Relaxed point defects in Ag2CdGeSe4 (Pmn21)

Each is one defect in a periodic cell, named by the atoms that it adds and removes. Nearby atoms may have rearranged, and its site needn't be the most stable one. Unless it was free, the lattice is the bulk crystal's, which may come from another functional.

One Ge vacancy (Ag16Cd8Ge7Se32), relaxed in r2SCAN+rVV10:
63
Lattice="8.1305 7.342 -6.9387 8.1305 -7.342 -6.9387 -8.1305 -7.342 -6.9387" pbc="T T T"
Se 6.188 -4.788 -18.11
Se 10.063 -4.791 -18.106
Se 8.129 -6.096 -17.223
Se 2.226 -9.797 -14.692
Se 4.286 -6.336 -14.703
Se 5.991 -2.619 -14.596
Se 10.272 -2.621 -14.592
Se 2.142 -2.466 -14.622
Ag 6.738 -5.35 -14.042
Ag 9.526 -5.359 -14.047
Cd 8.131 -1.121 -13.979
Ge 4.146 -8.586 -13.932
Ag 2.17 -5.035 -13.864
Ge 4.097 -1.309 -13.893
Ge 12.166 -1.311 -13.892
Ag 2.173 -12.318 -13.749
Se 4.094 -8.713 -11.552
Se 4.031 -1.31 -11.516
Se 12.242 -1.312 -11.514
Se -0.001 -8.302 -11.302
Se 6.25 -4.893 -11.337
Se 10.009 -4.892 -11.34
Se 0.034 -0.959 -11.278
Se 8.133 -0.959 -11.289
Se -1.916 -4.902 -11.229
Se 1.916 -4.916 -11.244
Se 6.233 2.489 -11.204
Se 10.026 2.489 -11.201
Cd 4.122 -6.294 -10.509
Ge -0.002 -6.097 -10.459
Ge 8.129 1.248 -10.461
Ge 8.131 -6.047 -10.437
Ag 6.13 -2.435 -10.358
Ag 10.138 -2.435 -10.362
Cd 4.095 1.092 -10.438
Cd 12.163 1.091 -10.438
Ag 1.98 -2.478 -10.272
Ag -1.935 -2.44 -10.29
Ag -2.014 -9.617 -10.226
Ag 2.012 -9.615 -10.221
Se 0.004 -6.049 -8.088
Se 8.129 -5.881 -8.061
Se 8.129 1.329 -8.079
Se -4.006 -6.439 -7.821
Se 4.007 -6.443 -7.825
Se 5.902 -2.453 -7.752
Se 3.852 1.011 -7.765
Se -1.994 -2.332 -7.685
Se 1.993 -2.33 -7.676
Se 5.991 4.875 -7.682
Cd -0.006 -0.441 -7.081
Ge 3.985 -1.238 -6.993
Cd 8.13 -1.095 -7.045
Cd 8.13 6.376 -7.05
Ag -2.058 -4.869 -6.892
Ag 2.067 -4.87 -6.888
Ag 5.968 2.31 -6.908
Ag 5.951 -4.974 -6.811
Se 4.037 -1.36 -4.613
Se 0.001 -0.897 -4.35
Cd 4.008 1.058 -3.565
Ag -1.916 -2.347 -3.331
Ag 1.921 -2.345 -3.333
